Relaxed point defects in In4AsP3 (P-43m)

Each is one defect in a periodic cell, named by the atoms that it adds and removes. Nearby atoms may have rearranged, and its site needn't be the most stable one. Unless it was free, the lattice is the bulk crystal's, which may come from another functional.

One interstitial O atom (As6In24OP18, charge -4), relaxed in r2SCAN+rVV10:
49
Lattice="-5.934 -5.934 5.934 -5.934 5.934 5.934 -5.934 0 -11.8681" pbc="T T T"
In -7.58 1.787 -7.755
In -10.447 -1.412 -7.3
As -6.01 0.146 -6.074
P -8.844 -2.786 -5.922
P -9.001 2.832 -5.908
As -12.096 -0.177 -5.695
In -10.051 -4.61 -4.563
In -7.351 -1.383 -4.458
In -10.469 1.428 -4.392
In -13.403 4.366 -4.335
In -13.708 -2.02 -3.965
P -2.984 -0.005 -3.059
P -11.474 -3.063 -3.013
P -8.813 0.065 -2.96
P -11.907 2.901 -2.864
In -7.394 -4.44 -1.458
In -10.153 -1.546 -1.532
In -4.425 -1.458 -1.531
In -7.37 1.597 -1.548
In -10.408 4.423 -1.449
In -16.134 -1.208 -1.261
In -13.526 1.36 -1.315
O -14.763 0.035 0.025
As -11.659 -0.031 -0.047
As -5.893 0.079 0.009
P -8.853 2.991 0.019
P -8.786 -2.965 0.077
As -0.175 0.077 0.098
In -13.532 -1.354 1.27
In -10.404 -4.413 1.451
In -7.374 -1.444 1.539
In -10.287 1.508 1.51
In -7.364 4.392 1.545
In -4.351 1.633 1.567
P -11.908 -2.871 2.827
P -11.853 2.977 2.948
P -5.92 -2.929 3.014
P -3.047 -0.056 2.978
P -8.826 0.067 3
P -14.745 -0.086 3.138
P -5.833 3.063 3.087
In -10.384 -1.478 4.313
In -7.501 -4.425 4.375
In -7.297 1.505 4.507
P -8.965 -2.951 5.781
P -8.88 3.014 5.867
As -11.796 0.007 5.959
In -10.335 1.626 7.417
P -8.929 0.103 8.791

One interstitial O atom (As6In24OP18, charge -1, atomic moments summing to 0.6 μB), loosely relaxed in r2SCAN+rVV10:
49
Lattice="-5.934 -5.934 5.934 -5.934 5.934 5.934 -5.934 0 -11.8681" pbc="T T T"
In -7.455 1.43 -7.414
P -8.86 -3.01 -6.097
P -8.904 2.956 -5.977
As -11.791 -5.858 -5.884
As -5.984 -0.106 -5.877
As -11.84 -0.04 -5.943
In -10.356 1.533 -4.456
In -4.439 1.43 -4.412
In -13.323 4.459 -4.429
In -10.172 -4.278 -4.273
In -7.584 -1.702 -4.277
P -12.011 -3.004 -2.98
O -8.896 -2.99 -2.996
P -2.905 -0.013 -2.95
P -8.88 0.11 -2.984
P -11.856 2.955 -2.984
In -7.6 -4.273 -1.707
In -10.184 -1.703 -1.699
In -13.321 1.423 -1.569
In -16.291 -1.474 -1.508
In -4.347 -1.528 -1.508
In -7.406 1.537 -1.515
In -10.368 4.377 -1.474
As -11.783 -0.104 -0.091
As -5.925 -0.035 -0.024
P -8.854 2.957 0.013
P -8.898 -3.005 0.117
In -13.326 -1.562 1.444
In -7.43 -1.525 1.531
In -10.316 1.439 1.452
In -4.431 1.508 1.476
In -7.384 4.464 1.467
P -5.912 -2.984 2.942
P -14.817 -0.166 2.946
P -2.976 -0.005 2.926
P -11.701 2.938 2.947
P -11.834 -2.981 2.95
P -8.864 -0.006 2.976
P -5.918 2.98 2.957
In -7.402 -4.417 4.432
In -10.39 -1.468 4.414
In -4.405 -1.531 4.367
In -7.404 1.502 4.426
As -11.927 0.091 5.832
P -8.93 -2.971 5.877
P -8.839 2.965 5.952
In -7.487 -1.535 7.401
In -10.368 1.494 7.386
P -8.917 -0.012 8.845

One interstitial O atom (As6In24OP18, charge +1, atomic moments summing to 0.6 μB), loosely relaxed in r2SCAN+rVV10:
49
Lattice="-5.934 -5.934 5.934 -5.934 5.934 5.934 -5.934 0 -11.8681" pbc="T T T"
In -7.414 -1.494 -10.345
In -7.65 1.412 -7.269
As -5.906 0.016 -5.952
P -8.86 -2.924 -5.941
As -11.871 -0.032 -5.895
P -8.973 3.023 -5.87
In -10.035 -4.765 -4.698
In -7.391 -1.491 -4.406
In -10.386 1.483 -4.379
O -11.554 -4.069 -3.365
P -8.874 0.009 -2.968
P -2.931 -0.015 -2.964
P -5.879 2.905 -2.958
P -11.859 2.981 -2.957
P -12.111 -2.74 -2.73
In -7.396 -4.409 -1.511
In -4.392 -1.506 -1.501
In -13.347 1.528 -1.505
In -7.428 1.514 -1.491
In -10.341 4.433 -1.526
In -10.298 -1.439 -1.43
P -8.879 -2.984 0
As -11.858 0.032 0.031
As -5.937 -0.03 -0.018
P -8.896 2.975 -0.005
In -10.311 -4.456 1.509
In -13.267 -1.576 1.522
In -7.451 -1.496 1.506
In -10.333 1.529 1.526
In -4.445 1.471 1.479
In -7.425 4.413 1.505
P -5.942 2.902 2.939
P -5.947 -2.953 2.956
P -14.7 -0.086 2.99
P -8.898 -0.002 2.975
P -2.991 -0.016 2.962
P -11.833 2.983 2.973
In -7.427 -4.409 4.41
In -10.365 -1.504 4.416
In -4.455 -1.528 4.425
In -4.469 4.383 4.353
In -7.447 1.493 4.45
P -8.925 -2.995 5.917
As -11.855 -0.006 5.938
As -5.948 5.876 5.856
P -8.878 2.977 5.953
In -7.625 -1.429 7.406
In -10.381 1.543 7.428
P -8.957 0.062 8.938

One interstitial Be atom (As6BeIn24P18), loosely relaxed in r2SCAN+rVV10:
49
Lattice="-5.934 -5.934 5.934 -5.934 5.934 5.934 -5.934 0 -11.8681" pbc="T T T"
In -7.539 1.454 -7.514
P -8.93 -2.954 -6.115
As -5.829 0.074 -6.072
P -8.957 2.862 -5.955
As -11.636 -5.73 -5.72
In -7.397 -1.474 -4.761
In -10.361 1.367 -4.43
In -9.755 -3.802 -3.828
P -12.051 -2.964 -3.008
P -2.937 -0.006 -2.995
P -11.89 2.858 -3.029
P -5.924 2.901 -3.034
P -6.111 -2.889 -2.901
P -8.843 -0.188 -2.91
Be -8.288 -2.326 -2.346
In -13.458 1.457 -1.615
In -10.4 4.283 -1.559
In -10.697 -1.487 -1.476
In -4.449 -1.472 -1.522
In -7.451 1.47 -1.518
P -8.846 -2.893 -0.181
As -5.923 0.032 0.023
P -8.934 2.921 0.019
As -12.005 0.078 0.077
In -10.27 -4.408 1.441
In -13.422 -1.638 1.458
In -7.479 -1.472 1.466
In -4.409 1.532 1.531
In -7.442 4.374 1.513
In -10.444 1.548 1.566
P -6.034 -3.002 2.91
P -14.872 -0.189 2.93
P -2.986 -0.08 2.893
P -8.965 0.001 2.96
P -5.945 2.95 3
In -4.512 -1.533 4.31
In -10.372 -1.584 4.381
In -13.374 1.186 4.423
In -7.468 1.485 4.421
In -7.347 -4.555 4.495
In -4.537 4.466 4.526
P -8.919 -3.039 5.859
As -5.97 -0.064 5.897
P -8.892 2.998 5.896
As -11.784 -0.082 5.984
In -7.331 4.473 7.325
In -7.556 -1.523 7.36
In -10.345 1.566 7.438
P -8.991 -0.061 8.863

One interstitial Be atom (As6BeIn24P18, charge -2), loosely relaxed in r2SCAN+rVV10:
49
Lattice="-5.934 -5.934 5.934 -5.934 5.934 5.934 -5.934 0 -11.8681" pbc="T T T"
P -8.811 0.011 -8.906
In -7.35 1.535 -7.418
P -9.601 -3.705 -6.672
As -11.824 -0.05 -5.937
P -8.915 2.951 -5.939
As -11.692 -5.791 -5.711
In -7.199 -2.609 -5.735
As -6.098 0.003 -5.742
In -13.267 4.417 -4.489
In -10.27 1.434 -4.395
In -4.49 1.524 -4.357
In -9.584 -3.572 -4.11
Be -7.727 -1.78 -3.422
P -11.827 -2.926 -2.972
P -2.999 -0.003 -2.901
P -11.817 2.912 -2.942
P -5.994 2.985 -2.889
P -8.825 -0.067 -2.848
P -6.026 -2.827 -2.687
In -13.437 1.224 -1.845
In -7.471 -4.48 -1.373
In -10.471 -1.419 -1.406
In -7.501 1.545 -1.404
In -10.447 4.57 -1.438
In -4.393 -1.469 -1.329
P -9.006 -2.956 0.031
As -5.972 0.047 0.104
As -12 0.069 0.092
P -9.009 3.017 0.063
In -7.581 -1.476 1.504
In -13.475 -1.509 1.581
In -4.402 1.519 1.582
In -10.542 1.668 1.628
In -7.507 4.384 1.597
P -6.077 -2.926 2.918
P -14.889 0.076 2.991
P -9.018 0.05 2.992
P -5.971 2.929 3.035
In -4.428 -1.498 4.292
In -7.323 -4.569 4.474
In -10.386 -1.517 4.48
In -7.476 1.457 4.483
In -4.552 4.453 4.537
P -8.91 -3.087 5.855
As -11.901 -0.064 6.037
P -8.903 2.903 6.043
In -7.415 -1.668 7.313
In -10.429 1.495 7.529
P -9.001 -0.285 8.71

One interstitial Be atom (As6BeIn24P18, charge -4), loosely relaxed in r2SCAN+rVV10:
49
Lattice="-5.934 -5.934 5.934 -5.934 5.934 5.934 -5.934 0 -11.8681" pbc="T T T"
P -8.822 -0.003 -8.909
In -7.292 1.472 -7.427
P -9.749 -3.696 -6.62
P -8.884 2.941 -6.021
As -11.692 -5.834 -5.683
As -5.768 0.225 -5.707
In -7.177 -2.162 -5.377
In -10.284 1.497 -4.46
In -13.299 4.379 -4.5
In -9.551 -3.572 -4.075
P -11.884 -2.959 -3.066
Be -7.913 -1.944 -2.87
P -8.889 0.001 -2.949
P -11.806 2.946 -2.941
P -6.038 2.904 -2.856
P -5.959 -2.925 -2.769
P -3.039 -0.086 -2.81
In -10.672 -1.305 -1.559
In -13.452 1.509 -1.588
In -7.496 1.431 -1.376
In -10.419 4.576 -1.449
In -4.491 -1.501 -1.273
P -8.558 -2.512 -0.939
P -8.967 3.003 0.03
As -12.041 0.071 0.131
As -6.1 -0.099 0.256
In -7.941 -1.906 1.478
In -4.433 1.468 1.509
In -10.011 -4.058 1.623
In -13.451 -1.615 1.575
In -10.468 1.635 1.562
In -7.555 4.337 1.675
P -6.113 -2.981 2.907
P -14.872 -0.002 2.909
P -9.041 -0.012 2.952
P -5.939 2.901 3.037
In -4.477 -1.495 4.285
In -7.516 1.436 4.435
In -7.326 -4.626 4.491
In -10.461 -1.537 4.46
In -13.316 1.253 4.477
In -4.523 4.479 4.504
P -8.927 -3.077 5.836
As -5.932 -0.025 5.914
P -8.941 2.854 6.039
As -11.895 -0.125 6.135
In -7.481 -1.623 7.313
In -10.399 1.461 7.598
P -8.887 -0.177 8.837

One interstitial Be atom (As6BeIn24P18, charge -3, atomic moments summing to 0.5 μB), loosely relaxed in r2SCAN+rVV10:
49
Lattice="-5.934 -5.934 5.934 -5.934 5.934 5.934 -5.934 0 -11.8681" pbc="T T T"
P -8.847 -0.023 -8.919
In -7.385 1.538 -7.482
P -9.689 -3.75 -6.603
P -8.915 2.93 -5.964
As -11.846 -0.04 -5.945
As -6.011 0.056 -5.866
As -11.683 -5.779 -5.744
In -7.118 -2.439 -5.535
In -13.268 4.414 -4.513
In -10.278 1.432 -4.403
In -4.461 1.49 -4.333
In -9.554 -3.589 -4.059
Be -7.89 -1.876 -3.24
P -11.859 -2.95 -3.023
P -11.813 2.917 -2.98
P -8.859 -0.068 -2.854
P -2.983 -0.042 -2.883
P -5.979 2.955 -2.894
P -6.091 -2.802 -2.664
In -13.394 1.38 -1.65
In -10.41 4.553 -1.516
In -7.462 -4.511 -1.371
In -10.457 -1.509 -1.443
In -7.518 1.527 -1.424
In -4.419 -1.48 -1.322
P -8.995 -3.008 0.046
P -8.985 3.026 0.027
As -11.951 -0.024 0.072
As -5.985 0.057 0.11
In -13.438 -1.569 1.544
In -7.6 -1.475 1.496
In -10.625 1.734 1.544
In -4.414 1.528 1.584
In -7.494 4.369 1.576
P -6.072 -2.92 2.902
P -9.054 0.088 2.932
P -14.822 0.032 2.958
P -5.971 2.941 3.043
In -4.429 -1.528 4.341
In -10.378 -1.505 4.442
In -7.332 -4.538 4.467
In -7.496 1.442 4.451
In -4.511 4.473 4.507
P -8.925 -3.055 5.86
As -11.869 -0.075 6.044
P -8.907 2.899 6.021
In -7.45 -1.616 7.334
In -10.402 1.49 7.546
P -8.919 -0.176 8.79

One interstitial Be atom (As6BeIn24P18, charge -1, atomic moments summing to 0.5 μB), loosely relaxed in r2SCAN+rVV10:
49
Lattice="-5.934 -5.934 5.934 -5.934 5.934 5.934 -5.934 0 -11.8681" pbc="T T T"
In -7.531 1.474 -7.539
P -8.948 -2.93 -6.109
As -5.824 0.098 -6.097
P -8.957 2.864 -5.972
As -11.634 -5.742 -5.722
In -7.378 -1.452 -4.764
In -10.311 1.357 -4.384
In -9.721 -3.793 -3.8
P -5.93 2.89 -3.053
P -12.037 -2.954 -3.028
P -2.935 -0.015 -2.987
P -11.905 2.864 -3.04
P -6.13 -2.864 -2.884
P -8.82 -0.25 -2.878
Be -8.235 -2.33 -2.296
In -13.481 1.487 -1.61
In -10.416 4.278 -1.558
In -4.46 -1.468 -1.524
In -7.467 1.463 -1.532
In -10.709 -1.473 -1.449
P -8.833 -2.879 -0.199
As -5.927 0.043 0.018
P -8.952 2.908 0.019
As -12.033 0.113 0.084
In -10.235 -4.401 1.417
In -13.423 -1.636 1.444
In -7.48 -1.478 1.45
In -4.417 1.536 1.527
In -7.457 4.358 1.512
In -10.474 1.558 1.603
P -6.028 -3.002 2.908
P -14.875 -0.212 2.929
P -2.993 -0.068 2.889
P -8.967 -0.02 2.944
P -5.956 2.944 3.001
In -4.529 -1.509 4.317
In -10.367 -1.611 4.364
In -13.367 1.164 4.435
In -7.489 1.475 4.416
In -7.337 -4.564 4.491
In -4.533 4.456 4.52
P -8.908 -3.043 5.859
As -5.966 -0.021 5.905
P -8.908 2.992 5.895
As -11.772 -0.128 5.989
In -7.54 -1.509 7.348
In -7.344 4.469 7.323
In -10.354 1.546 7.433
P -8.987 -0.059 8.863

One interstitial Be atom (As12BeIn48P36, charge +2), relaxed in r2SCAN+rVV10:
97
Lattice="5.934 11.8681 5.934 5.934 5.934 -11.8681 -5.934 11.8681 -5.934" pbc="T T T"
In 1.332 19.325 -16.287
P 0.028 14.853 -14.869
In 1.528 16.309 -13.405
In 4.426 25.286 -13.358
In 4.418 19.324 -13.208
P 2.957 8.915 -11.858
As 0.007 11.885 -11.874
P -2.953 14.853 -11.877
P 2.999 14.854 -11.896
As 0.031 17.829 -11.904
P 2.935 20.812 -11.828
In 4.385 10.389 -10.353
In 1.514 13.399 -10.395
In 7.424 13.416 -10.361
In -1.489 16.317 -10.401
In 4.421 16.303 -10.347
In 1.494 19.317 -10.339
In 7.448 19.328 -10.337
In 4.427 22.255 -10.331
P 2.961 5.951 -8.894
P -0.028 8.91 -8.884
P 5.888 8.948 -8.865
P 2.935 11.896 -8.884
P 8.871 11.921 -8.87
P 0.024 14.872 -8.932
P 5.928 14.855 -8.89
P 2.969 17.815 -8.899
P 8.9 17.809 -8.895
P 5.932 20.78 -8.896
P 2.977 23.768 -8.892
In -1.482 13.372 -7.566
In 4.391 7.458 -7.426
In 1.493 10.356 -7.44
In 7.43 10.386 -7.431
In 4.436 13.382 -7.447
In 1.518 16.308 -7.448
In 7.436 16.318 -7.43
In 4.429 19.323 -7.438
In 10.336 19.331 -7.443
In 7.437 22.238 -7.44
In 1.521 22.254 -7.44
In 4.449 25.275 -7.444
As 0.031 17.85 -5.964
As 11.837 17.786 -5.963
P 2.945 8.914 -5.903
As -0.059 11.928 -5.873
As 5.93 11.883 -5.926
P 2.99 14.865 -5.948
P 8.89 14.853 -5.924
As 5.935 17.825 -5.926
P 2.973 20.785 -5.937
P -2.864 14.745 -5.82
In 1.505 7.409 -4.414
In -1.489 10.233 -4.446
In 4.438 10.368 -4.428
Be -1.574 13.44 -4.367
In 1.629 13.367 -4.445
In 7.44 13.389 -4.42
In 4.449 16.313 -4.425
In 10.339 16.306 -4.417
In -1.51 16.481 -4.425
In 1.52 19.345 -4.422
In 7.435 19.33 -4.414
In 4.437 22.241 -4.445
P -2.865 11.983 -3.07
P -0.117 14.746 -3.072
P 0.015 2.957 -2.954
P 5.939 8.923 -2.96
P 5.937 14.847 -2.964
P 2.94 17.782 -2.983
P -0.001 20.784 -2.966
P 2.954 23.735 -2.99
P 2.996 5.918 -2.95
P 0.021 8.875 -2.941
P 2.99 11.864 -2.944
In 1.523 4.415 -1.494
In -1.494 7.406 -1.507
In 4.421 7.479 -1.515
In 1.514 10.366 -1.509
In 4.449 13.39 -1.5
In 1.489 16.279 -1.52
In 7.444 16.303 -1.51
In 4.414 19.277 -1.51
In 1.511 22.238 -1.517
As 0.023 5.915 0.025
P 2.966 8.915 0.007
As 0.031 11.854 0.03
As 5.941 11.875 0.003
P 2.955 14.825 -0.011
As -0.02 17.782 -0.028
As 5.932 17.794 0.003
P 2.944 20.745 -0.022
In 4.428 10.382 1.509
In 7.446 13.395 1.485
In 4.427 16.297 1.505
In 1.506 19.274 1.491
P 2.97 17.794 2.965

One interstitial Be atom (As12BeIn48P36, charge +1, atomic moments summing to 0.5 μB), relaxed in r2SCAN+rVV10:
97
Lattice="5.934 11.8681 5.934 5.934 5.934 -11.8681 -5.934 11.8681 -5.934" pbc="T T T"
In 1.491 16.281 -13.373
Be 4.423 22.254 -13.375
P 3.081 20.897 -11.986
P 2.969 8.913 -11.864
As 0.002 11.885 -11.865
P 2.973 14.84 -11.867
As 0.029 17.835 -11.87
As 5.877 23.701 -11.923
In 4.409 10.388 -10.366
In 1.508 13.392 -10.359
In -1.489 16.332 -10.364
In 1.556 19.373 -10.399
In 7.482 13.367 -10.317
In 4.437 16.277 -10.347
In 4.435 22.26 -10.242
P 2.958 5.952 -8.89
P 0.007 8.934 -8.892
P 5.897 8.891 -8.92
P -2.955 11.886 -8.909
P 2.962 11.889 -8.892
P 5.945 14.825 -8.875
P 0.006 14.858 -8.907
P 2.987 17.825 -8.922
P 5.95 20.768 -8.872
P 2.944 23.769 -8.867
P 5.919 26.701 -8.912
In -1.488 13.381 -7.458
In 1.524 16.323 -7.477
In 4.409 7.447 -7.422
In 1.504 10.399 -7.422
In 7.294 10.382 -7.439
In 4.386 13.415 -7.428
In 7.426 16.332 -7.447
In 4.421 19.31 -7.429
In 1.489 22.238 -7.428
In 7.449 22.25 -7.424
In 4.424 25.268 -7.419
P -2.985 14.825 -5.969
As 0.03 17.848 -5.979
P 2.975 2.999 -5.927
As 0.004 5.951 -5.931
P 2.961 8.924 -5.927
As -0.002 11.902 -5.902
As 5.889 11.915 -5.904
P 2.935 14.867 -5.92
P 8.879 14.886 -5.913
As 5.942 17.828 -5.923
P 2.969 20.784 -5.936
In -1.505 16.316 -4.572
In 1.509 7.458 -4.425
In -1.505 10.347 -4.442
In 4.391 10.389 -4.41
In -4.431 13.392 -4.43
In 1.468 13.441 -4.372
In 7.438 13.396 -4.422
In 4.439 16.304 -4.446
In 10.361 16.334 -4.413
In 1.513 19.33 -4.43
In 7.443 19.337 -4.414
In 4.432 22.243 -4.431
P 0.004 2.979 -2.964
P -2.966 5.938 -2.966
P 2.975 5.954 -2.971
P 0.001 8.906 -2.96
P 5.946 8.934 -2.996
P -2.998 11.836 -2.997
P 5.931 14.85 -2.966
P 3.001 17.835 -2.989
P 0.021 20.82 -2.988
P 2.946 11.89 -2.945
P -2.864 17.722 -2.862
P -0.121 14.965 -2.848
In 1.503 4.454 -1.523
In -1.496 7.449 -1.495
In 4.439 7.479 -1.547
In 1.522 10.342 -1.495
In -1.514 13.242 -1.513
In 4.44 13.376 -1.513
In 1.628 16.328 -1.497
In 7.437 16.309 -1.503
In 4.45 19.335 -1.509
In -1.494 19.459 -1.495
In 1.523 22.268 -1.507
As -0.001 0.018 -0.001
As 0.025 5.941 0.026
P 2.991 8.888 0.014
As 0.027 11.844 0.027
As 5.945 11.894 0.009
P 2.997 14.833 0.017
P 2.956 20.767 -0.014
In 4.421 10.397 1.491
In 1.508 13.396 1.508
In 7.455 13.403 1.51
In 4.445 16.315 1.516
In 1.505 19.317 1.506
P 2.966 11.886 2.965
In 4.425 13.395 4.425
